Relaxed structures: amorphous InYO3 on 4H-SiC

The learned potential PET-MAD made the insulator by melting and quenching. DFT then relaxed each cell, the stacks only partly.

A periodic stack with two interfaces, and hydrogen caps where the channel is cut (C120H24In20O72Si120Y20), relaxed in r2SCAN:
376
Lattice="9.2284 5.328 0 -9.2284 5.328 0 0 0 46.1489" pbc="T T T"
Si 1.548 2.712 0.033
Si 0.025 5.356 -0.001
Si -4.606 7.987 0.067
C -3.045 1.758 0.571
C 0.006 1.764 0.622
C -7.689 4.439 0.593
C -4.632 4.425 0.557
C -1.531 4.45 0.621
C 4.611 4.441 0.629
C 0.018 7.107 0.648
C 3.103 7.112 0.594
C -1.545 9.75 0.601
C 1.537 4.458 0.68
C -6.155 7.097 0.655
C -3.07 7.086 0.667
Si -3.072 1.776 2.475
Si -0.001 1.776 2.499
Si 3.075 1.775 2.516
Si -7.689 4.444 2.484
Si -4.622 4.438 2.47
Si -1.535 4.447 2.502
Si 4.614 4.448 2.507
Si 7.688 4.442 2.489
Si 1.538 4.45 2.526
Si -3.072 7.104 2.522
Si 0.005 7.111 2.506
Si 3.081 7.115 2.48
C -1.538 0.888 3.142
C 1.538 0.888 3.142
C -6.152 3.552 3.142
C -3.076 3.552 3.142
C 0 3.552 3.142
C 3.076 3.552 3.142
C 6.152 3.552 3.142
C -4.614 6.216 3.142
C -1.538 6.216 3.142
C 1.538 6.216 3.142
C 4.614 6.216 3.142
C 0 8.88 3.142
Si -1.538 0.888 5.036
Si 1.538 0.888 5.036
Si -6.152 3.552 5.036
Si -3.076 3.552 5.036
Si 0 3.552 5.036
Si 3.076 3.552 5.036
Si 6.152 3.552 5.036
Si -4.614 6.216 5.036
Si -1.538 6.216 5.036
Si 1.538 6.216 5.036
Si 4.614 6.216 5.036
Si 0 8.88 5.036
C -3.076 1.776 5.666
C 0 1.776 5.666
C 3.076 1.776 5.666
C -7.69 4.44 5.666
C -4.614 4.44 5.666
C -1.538 4.44 5.666
C 1.538 4.44 5.666
C 4.614 4.44 5.666
C 7.69 4.44 5.666
C -3.076 7.104 5.666
C 0 7.104 5.666
C 3.076 7.104 5.666
Si -3.076 1.776 7.554
Si 0 1.776 7.554
Si 3.076 1.776 7.554
Si -7.69 4.44 7.554
Si -4.614 4.44 7.554
Si -1.538 4.44 7.554
Si 1.538 4.44 7.554
Si 4.614 4.44 7.554
Si 7.69 4.44 7.554
Si -3.076 7.104 7.554
Si 0 7.104 7.554
Si 3.076 7.104 7.554
C 0 0 8.178
C -4.614 2.664 8.178
C -1.538 2.664 8.178
C 1.538 2.664 8.178
C 4.614 2.664 8.178
C -6.152 5.328 8.178
C -3.076 5.328 8.178
C 0 5.328 8.178
C 3.076 5.328 8.178
C 6.152 5.328 8.178
C -1.538 7.992 8.178
C 1.538 7.992 8.178
Si 0 0 10.071
Si -4.614 2.664 10.071
Si -1.538 2.664 10.071
Si 1.538 2.664 10.071
Si 4.614 2.664 10.071
Si -6.152 5.328 10.071
Si -3.076 5.328 10.071
Si 0 5.328 10.071
Si 3.076 5.328 10.071
Si 6.152 5.328 10.071
Si -1.538 7.992 10.071
Si 1.538 7.992 10.071
C -3.076 1.776 10.702
C 0 1.776 10.702
C 3.076 1.776 10.702
C -7.69 4.44 10.702
C -4.614 4.44 10.702
C -1.538 4.44 10.702
C 1.538 4.44 10.702
C 4.614 4.44 10.702
C 7.69 4.44 10.702
C -3.076 7.104 10.702
C 0 7.104 10.702
C 3.076 7.104 10.702
H -3.076 1.776 11.772
H 0 1.776 11.772
H 3.076 1.776 11.772
H -7.69 4.44 11.772
H -4.614 4.44 11.772
H -1.538 4.44 11.772
H 1.538 4.44 11.772
H 4.614 4.44 11.772
H 7.69 4.44 11.772
H -3.076 7.104 11.772
H 0 7.104 11.772
H 3.076 7.104 11.772
H -3.076 1.776 15.632
H 0 1.776 15.632
H 3.076 1.776 15.632
H -7.69 4.44 15.632
H -4.614 4.44 15.632
H -1.538 4.44 15.632
H 1.538 4.44 15.632
H 4.614 4.44 15.632
H 7.69 4.44 15.632
H -3.076 7.104 15.632
H 0 7.104 15.632
H 3.076 7.104 15.632
C -3.076 1.776 16.702
C 0 1.776 16.702
C 3.076 1.776 16.702
C -7.69 4.44 16.702
C -4.614 4.44 16.702
C -1.538 4.44 16.702
C 1.538 4.44 16.702
C 4.614 4.44 16.702
C 7.69 4.44 16.702
C -3.076 7.104 16.702
C 0 7.104 16.702
C 3.076 7.104 16.702
Si 0 0 17.333
Si -4.614 2.664 17.333
Si -1.538 2.664 17.333
Si 1.538 2.664 17.333
Si 4.614 2.664 17.333
Si -6.152 5.328 17.333
Si -3.076 5.328 17.333
Si 0 5.328 17.333
Si 3.076 5.328 17.333
Si 6.152 5.328 17.333
Si -1.538 7.992 17.333
Si 1.538 7.992 17.333
C 0 0 19.227
C -4.614 2.664 19.227
C -1.538 2.664 19.227
C 1.538 2.664 19.227
C 4.614 2.664 19.227
C -6.152 5.328 19.227
C -3.076 5.328 19.227
C 0 5.328 19.227
C 3.076 5.328 19.227
C 6.152 5.328 19.227
C -1.538 7.992 19.227
C 1.538 7.992 19.227
Si -3.076 1.776 19.85
Si 0 1.776 19.85
Si 3.076 1.776 19.85
Si -7.69 4.44 19.85
Si -4.614 4.44 19.85
Si -1.538 4.44 19.85
Si 1.538 4.44 19.85
Si 4.614 4.44 19.85
Si 7.69 4.44 19.85
Si -3.076 7.104 19.85
Si 0 7.104 19.85
Si 3.076 7.104 19.85
C -3.076 1.776 21.738
C 0 1.776 21.738
C 3.076 1.776 21.738
C -7.69 4.44 21.738
C -4.614 4.44 21.738
C -1.538 4.44 21.738
C 1.538 4.44 21.738
C 4.614 4.44 21.738
C 7.69 4.44 21.738
C -3.076 7.104 21.738
C 0 7.104 21.738
C 3.076 7.104 21.738
Si -1.538 0.888 22.369
Si 1.538 0.888 22.369
Si -6.152 3.552 22.369
Si -3.076 3.552 22.369
Si 0 3.552 22.369
Si 3.076 3.552 22.369
Si 6.152 3.552 22.369
Si -4.614 6.216 22.369
Si -1.538 6.216 22.369
Si 1.538 6.216 22.369
Si 4.614 6.216 22.369
Si 0 8.88 22.369
C -1.538 0.888 24.262
C 1.538 0.888 24.262
C -6.152 3.552 24.262
C -3.076 3.552 24.262
C 0 3.552 24.262
C 3.076 3.552 24.262
C 6.152 3.552 24.262
C -4.614 6.216 24.262
C -1.538 6.216 24.262
C 1.538 6.216 24.262
C 4.614 6.216 24.262
C 0 8.88 24.262
Si -3.072 1.78 24.904
Si 0 1.778 24.914
Si 3.074 1.776 24.91
Si -7.689 4.45 24.904
Si -4.613 4.435 24.911
Si 1.532 4.431 24.912
Si 4.613 4.447 24.904
Si -1.541 4.45 24.909
Si 7.688 4.45 24.888
Si -3.087 7.102 24.892
Si 0.008 7.105 24.899
Si 3.078 7.108 24.896
C -3.055 1.774 26.778
C -0.009 1.767 26.804
C -4.612 4.402 26.794
C 1.51 4.401 26.8
C 7.681 4.447 26.761
C -7.689 4.46 26.792
C -1.549 4.471 26.798
C 4.598 4.453 26.775
C -6.157 7.085 26.789
C -3.11 7.095 26.758
C 0.017 7.112 26.795
C 3.074 7.098 26.762
Si -1.576 8 27.308
Si -1.536 2.711 27.428
Si 4.58 2.692 27.431
Si -6.122 5.317 27.436
Si -0.001 5.331 27.43
Si 3.037 5.329 27.416
Si 6.139 5.332 27.424
Si 9.21 5.321 27.433
Si 4.625 7.941 27.44
Si 1.585 8.028 27.408
Si 1.545 2.625 27.485
Si -3.11 5.335 27.462
O -1.616 7.98 28.93
O 4.547 2.725 29.03
O -1.482 2.853 29.048
O 2.911 5.337 29.002
O 1.537 2.474 29.119
O -6.072 5.239 29.074
O 9.176 5.306 29.1
O -3.236 5.36 29.088
O 0.016 5.391 29.099
O 6.157 5.367 29.056
O 4.648 7.798 29.061
O 1.645 8.142 29.053
In 0.066 7.318 29.907
In -1.578 1.175 30.177
Y -3.2 7.311 30.338
Y -4.629 4.084 30.468
Y 4.319 5.649 30.546
Y -7.64 5.918 30.483
Y 0.697 3.908 30.707
O 0.063 1.871 31.439
O -1.092 7.705 31.499
O 2.612 4.536 31.648
O 5.395 3.626 31.687
O 6.344 6.114 31.709
O -6.21 4.877 31.862
O -3.382 5.737 31.921
O 3.83 7.515 31.905
O -0.64 4.491 32.364
In 7.268 4.339 32.59
In 3.718 3.279 32.902
In -1.414 6.298 33.021
O 0.14 9.768 33.127
Y 1.983 8.458 33.156
In -4.613 5.05 33.499
Y 5.103 6.842 33.695
Y -0.888 2.867 33.884
O -3.269 3.506 33.852
O 1.804 3.157 34.015
O 0.472 6.544 34.081
O -2.016 8.184 34.12
O 7.187 6.13 34.186
O -4.895 7.007 34.178
O 4.343 4.691 34.371
In 2.16 5.216 34.5
O -6.46 4.57 34.656
O 3.021 7.206 34.723
Y -0.599 10.244 35.22
Y 2.429 1.402 35.387
Y -3.586 8.311 35.643
O 0.263 1.545 35.721
O -1.043 4.145 35.679
Y -0.364 6.308 36.184
O -2.57 6.51 36.371
O 1.592 5.005 36.535
O 0.261 8.504 36.576
Y 2.722 8.588 36.595
O 3.678 2.732 36.765
O 6.903 4.621 36.843
O -4.37 3.014 36.941
O -6.589 5.317 37.219
In 0.108 3.183 37.261
Y -2.782 4.536 37.31
In 3.365 4.688 37.682
In 5.681 6.56 37.728
O -1.762 2.385 38.166
O -0.724 5.05 38.218
In -0.96 9.171 38.195
In -5.86 6.727 38.437
O 1.415 2.442 38.756
O 1.756 7.792 38.967
O -4.002 5.552 39.068
O 2.214 5.168 39.447
O -1.557 7.642 39.407
O 4.113 2.961 39.587
O -0.105 10.479 39.555
Y 0.163 6.266 39.812
O 5.279 7.269 39.784
In 3.32 6.868 40.249
Y -1.078 1.761 40.312
In -3.377 7.411 40.404
In 1.405 9.339 40.36
In 2.193 3.392 40.588
In -3.951 4.034 40.566
O -5.925 3.681 41.056
O 0.546 2.537 41.483
O -2.428 3.146 41.737
O 0.445 8.149 41.749
O 0.11 5.437 41.781
O -3.33 5.755 41.79
O 3.105 5.703 41.95
O -3.161 8.754 41.979
O 3.218 2.248 42.249
O 7.813 5.945 42.151
Y -1.189 9.195 42.907
Y 4.305 4.174 43.096
Y -1.479 4.719 43.056
Y 1.199 1.359 43.205
In 1.474 6.404 43.185
In -2.792 1.708 43.321
In -4.632 6.273 43.345
O -4.407 2.57 44.383
O 6.077 5.216 44.424
O -6.261 5.498 44.428
O -1.422 2.804 44.472
O 2.999 5.312 44.528
O -3.089 5.35 44.511
O 0.051 5.38 44.529
O -1.546 7.871 44.525
O 1.533 7.997 44.473
O -0.036 10.63 44.471
O 1.536 2.804 44.589
O -4.571 7.96 44.601
Si -4.579 2.653 45.991
Si -1.495 2.697 46.113
Si -3.079 5.338 46.142
Si 3.056 5.341 46.136
Si 6.144 5.302 46.086
Si -6.179 5.355 46.071
Si -1.533 7.967 46.115
Si 1.545 8.004 46.074
Si -0.01 10.646 46.095

A periodic stack with two interfaces, and hydrogen caps where the channel is cut (C120H24In20O72Si120Y20), relaxed in r2SCAN:
376
Lattice="9.2284 5.328 0 -9.2284 5.328 0 0 0 45.4041" pbc="T T T"
Si -1.531 2.612 0.028
Si -3.094 5.397 0.027
C 0.022 1.765 0.644
C -1.563 4.428 0.61
C 1.521 4.449 0.588
C -4.611 4.462 0.638
C 4.594 4.45 0.599
C 7.682 4.45 0.625
C -6.15 7.097 0.603
C 0.009 7.117 0.587
C 3.106 7.122 0.592
C -3.08 7.151 0.645
C 1.543 9.757 0.624
C 6.153 7.091 0.671
Si 0.006 1.776 2.51
Si 3.076 1.776 2.494
Si -7.689 4.44 2.497
Si -4.616 4.446 2.508
Si -1.543 4.439 2.498
Si 1.534 4.445 2.486
Si 4.61 4.446 2.495
Si 7.689 4.445 2.501
Si -3.077 7.118 2.516
Si 0.004 7.112 2.485
Si 3.082 7.111 2.487
Si 6.151 7.103 2.523
C -1.538 0.888 3.142
C 1.538 0.888 3.142
C -6.152 3.552 3.142
C -3.076 3.552 3.142
C 0 3.552 3.142
C 3.076 3.552 3.142
C 6.152 3.552 3.142
C -4.614 6.216 3.142
C -1.538 6.216 3.142
C 1.538 6.216 3.142
C 4.614 6.216 3.142
C 0 8.88 3.142
Si -1.538 0.888 5.036
Si 1.538 0.888 5.036
Si -6.152 3.552 5.036
Si -3.076 3.552 5.036
Si 0 3.552 5.036
Si 3.076 3.552 5.036
Si 6.152 3.552 5.036
Si -4.614 6.216 5.036
Si -1.538 6.216 5.036
Si 1.538 6.216 5.036
Si 4.614 6.216 5.036
Si 0 8.88 5.036
C -3.076 1.776 5.666
C 0 1.776 5.666
C 3.076 1.776 5.666
C -7.69 4.44 5.666
C -4.614 4.44 5.666
C -1.538 4.44 5.666
C 1.538 4.44 5.666
C 4.614 4.44 5.666
C 7.69 4.44 5.666
C -3.076 7.104 5.666
C 0 7.104 5.666
C 3.076 7.104 5.666
Si -3.076 1.776 7.554
Si 0 1.776 7.554
Si 3.076 1.776 7.554
Si -7.69 4.44 7.554
Si -4.614 4.44 7.554
Si -1.538 4.44 7.554
Si 1.538 4.44 7.554
Si 4.614 4.44 7.554
Si 7.69 4.44 7.554
Si -3.076 7.104 7.554
Si 0 7.104 7.554
Si 3.076 7.104 7.554
C 0 0 8.178
C -4.614 2.664 8.178
C -1.538 2.664 8.178
C 1.538 2.664 8.178
C 4.614 2.664 8.178
C -6.152 5.328 8.178
C -3.076 5.328 8.178
C 0 5.328 8.178
C 3.076 5.328 8.178
C 6.152 5.328 8.178
C -1.538 7.992 8.178
C 1.538 7.992 8.178
Si 0 0 10.071
Si -4.614 2.664 10.071
Si -1.538 2.664 10.071
Si 1.538 2.664 10.071
Si 4.614 2.664 10.071
Si -6.152 5.328 10.071
Si -3.076 5.328 10.071
Si 0 5.328 10.071
Si 3.076 5.328 10.071
Si 6.152 5.328 10.071
Si -1.538 7.992 10.071
Si 1.538 7.992 10.071
C -3.076 1.776 10.702
C 0 1.776 10.702
C 3.076 1.776 10.702
C -7.69 4.44 10.702
C -4.614 4.44 10.702
C -1.538 4.44 10.702
C 1.538 4.44 10.702
C 4.614 4.44 10.702
C 7.69 4.44 10.702
C -3.076 7.104 10.702
C 0 7.104 10.702
C 3.076 7.104 10.702
H -3.076 1.776 11.772
H 0 1.776 11.772
H 3.076 1.776 11.772
H -7.69 4.44 11.772
H -4.614 4.44 11.772
H -1.538 4.44 11.772
H 1.538 4.44 11.772
H 4.614 4.44 11.772
H 7.69 4.44 11.772
H -3.076 7.104 11.772
H 0 7.104 11.772
H 3.076 7.104 11.772
H -3.076 1.776 15.632
H 0 1.776 15.632
H 3.076 1.776 15.632
H -7.69 4.44 15.632
H -4.614 4.44 15.632
H -1.538 4.44 15.632
H 1.538 4.44 15.632
H 4.614 4.44 15.632
H 7.69 4.44 15.632
H -3.076 7.104 15.632
H 0 7.104 15.632
H 3.076 7.104 15.632
C -3.076 1.776 16.702
C 0 1.776 16.702
C 3.076 1.776 16.702
C -7.69 4.44 16.702
C -4.614 4.44 16.702
C -1.538 4.44 16.702
C 1.538 4.44 16.702
C 4.614 4.44 16.702
C 7.69 4.44 16.702
C -3.076 7.104 16.702
C 0 7.104 16.702
C 3.076 7.104 16.702
Si 0 0 17.333
Si -4.614 2.664 17.333
Si -1.538 2.664 17.333
Si 1.538 2.664 17.333
Si 4.614 2.664 17.333
Si -6.152 5.328 17.333
Si -3.076 5.328 17.333
Si 0 5.328 17.333
Si 3.076 5.328 17.333
Si 6.152 5.328 17.333
Si -1.538 7.992 17.333
Si 1.538 7.992 17.333
C 0 0 19.227
C -4.614 2.664 19.227
C -1.538 2.664 19.227
C 1.538 2.664 19.227
C 4.614 2.664 19.227
C -6.152 5.328 19.227
C -3.076 5.328 19.227
C 0 5.328 19.227
C 3.076 5.328 19.227
C 6.152 5.328 19.227
C -1.538 7.992 19.227
C 1.538 7.992 19.227
Si -3.076 1.776 19.85
Si 0 1.776 19.85
Si 3.076 1.776 19.85
Si -7.69 4.44 19.85
Si -4.614 4.44 19.85
Si -1.538 4.44 19.85
Si 1.538 4.44 19.85
Si 4.614 4.44 19.85
Si 7.69 4.44 19.85
Si -3.076 7.104 19.85
Si 0 7.104 19.85
Si 3.076 7.104 19.85
C -3.076 1.776 21.738
C 0 1.776 21.738
C 3.076 1.776 21.738
C -7.69 4.44 21.738
C -4.614 4.44 21.738
C -1.538 4.44 21.738
C 1.538 4.44 21.738
C 4.614 4.44 21.738
C 7.69 4.44 21.738
C -3.076 7.104 21.738
C 0 7.104 21.738
C 3.076 7.104 21.738
Si -1.538 0.888 22.369
Si 1.538 0.888 22.369
Si -6.152 3.552 22.369
Si -3.076 3.552 22.369
Si 0 3.552 22.369
Si 3.076 3.552 22.369
Si 6.152 3.552 22.369
Si -4.614 6.216 22.369
Si -1.538 6.216 22.369
Si 1.538 6.216 22.369
Si 4.614 6.216 22.369
Si 0 8.88 22.369
C -1.538 0.888 24.262
C 1.538 0.888 24.262
C -6.152 3.552 24.262
C -3.076 3.552 24.262
C 0 3.552 24.262
C 3.076 3.552 24.262
C 6.152 3.552 24.262
C -4.614 6.216 24.262
C -1.538 6.216 24.262
C 1.538 6.216 24.262
C 4.614 6.216 24.262
C 0 8.88 24.262
Si -3.072 1.777 24.902
Si 0.004 1.782 24.912
Si 3.077 1.78 24.914
Si -7.688 4.444 24.889
Si -4.608 4.444 24.906
Si -1.54 4.443 24.919
Si 1.534 4.443 24.916
Si 4.614 4.442 24.91
Si 7.689 4.441 24.905
Si -3.083 7.109 24.921
Si -0.006 7.097 24.903
Si 3.082 7.105 24.888
C 0.018 1.771 26.805
C -4.594 4.428 26.78
C -1.545 4.423 26.798
C 1.533 4.433 26.806
C 4.605 4.429 26.789
C -6.153 7.089 26.8
C -3.097 7.106 26.813
C -0.015 7.07 26.777
C 3.089 7.094 26.751
C 6.17 7.082 26.769
C -1.538 9.749 26.782
C 1.545 9.752 26.754
Si 1.535 7.97 27.338
Si -4.585 2.659 27.413
Si -1.536 2.655 27.44
Si -6.128 5.302 27.427
Si 3.075 5.338 27.414
Si -1.541 7.977 27.427
Si 0.005 10.642 27.395
Si 1.555 2.679 27.463
Si 4.588 2.677 27.483
Si -3.076 5.34 27.481
Si -0.015 5.313 27.518
Si 6.145 5.322 27.454
O -6.107 5.233 29.042
O 3.041 5.378 29.046
O 1.514 7.895 28.953
O 4.694 7.932 29.018
O 0.046 10.606 29.032
O -1.522 2.613 29.071
O 1.658 2.7 29.116
O 4.486 2.744 29.12
O -0.054 5.206 29.126
O 6.155 5.284 29.058
O -3.047 5.401 29.094
O -1.503 7.95 29.06
In -7.511 6.184 30.136
In 3.151 7.242 30.112
In -1.654 4.406 30.279
In -3.14 8.02 30.439
Y 0.126 8.746 30.429
Y 7.158 6.384 30.606
Y 2.784 3.946 30.72
O -1.796 9.5 31.261
O 0.073 1.17 31.388
O -3.18 3.189 31.398
O 2.535 8.835 31.37
In -4.831 4.516 31.733
O 4.672 3.643 31.808
O 3.025 5.995 31.799
O -3.25 6.273 31.817
O 0.066 7.348 31.947
O -6.152 6.262 31.95
O -0.844 4.313 32.22
O 2.012 3.3 32.859
O 6.435 6.119 32.98
In 1.226 1.328 33.102
In -1.362 6.277 33.059
In 4.474 5.301 33.229
Y 1.881 7.666 33.256
In -1.535 9.738 33.328
Y -4.565 7.381 33.394
O 0.584 9.955 33.455
Y -2.571 3.002 33.588
O -4.703 3.714 33.822
O -2.368 7.918 33.908
In 0.506 4.231 34.01
O 0.476 6.313 34.253
O -1.691 4.715 34.621
O 3.388 6.345 34.641
O -0.001 2.17 34.731
O 4.544 3.778 34.749
O 7.811 4.653 35.51
O -4.069 6.503 35.503
O 1.714 8.438 35.518
In 0.696 10.235 35.571
Y 3.931 8.035 35.93
O -2.966 2.587 36.007
O 1.155 4.504 36.089
In -5.963 5.992 36.16
Y -2.893 8.353 36.194
Y 0.693 6.696 36.433
Y 3.398 4.677 36.475
Y -2.788 4.924 36.477
In 0.692 2.58 36.779
O -1.466 6.67 36.837
In 7.158 6.219 36.878
O 5.504 4.98 37.096
O 2.794 2.439 37.171
O -4.996 4.515 37.346
O 2.84 6.696 37.304
O 0.122 0.548 37.404
O -3.001 8.157 38.535
O 0.379 3.249 38.741
O 0.448 7.544 38.728
O 3.343 4.509 38.826
O -2.483 4.8 38.765
O 6.952 6.503 38.999
In -1.561 6.794 39.084
In 2.425 2.71 39.328
Y 0.929 9.78 39.348
Y 5.522 4.731 39.382
Y 2.438 6.495 39.466
In -1.601 3.058 39.553
Y -4.801 4.784 39.691
O -6.807 6.02 39.723
O 2.725 8.637 40.203
O -3.798 3.347 40.994
O 4.257 6.067 40.973
O -0.206 9.699 41.098
O -1.478 6.438 41.184
O -4.534 6.246 41.331
O -0.781 2.988 41.442
O 2.786 3.26 41.387
O 6.138 3.913 41.422
O 1.453 6.256 41.401
Y 3.484 7.721 42.177
Y 0.058 7.752 42.211
Y 0.955 4.264 42.251
In -3.039 7.278 42.337
Y 7.834 5.83 42.355
In 4.457 4.569 42.465
In -6.195 6.815 42.491
Y -2.558 3.912 42.591
O 1.582 2.646 43.736
O 4.57 2.703 43.717
O -6.171 5.23 43.739
O -0.164 5.329 43.737
O 3.014 5.397 43.706
O 6.105 5.361 43.749
O -1.548 8.017 43.743
O 1.679 7.988 43.706
O -1.55 2.424 43.823
O -4.351 2.812 43.778
O -3.11 5.583 43.816
O -0.017 10.595 43.782
Si 1.573 8.009 45.334
Si -4.551 2.703 45.395
Si 1.536 2.66 45.37
Si 4.603 2.682 45.395
Si -9.218 5.323 45.389
Si -6.16 5.314 45.358
Si -0.042 5.342 45.359
Si 6.142 5.348 45.385
Si 3.056 5.359 45.354
Si -1.537 8.02 45.381
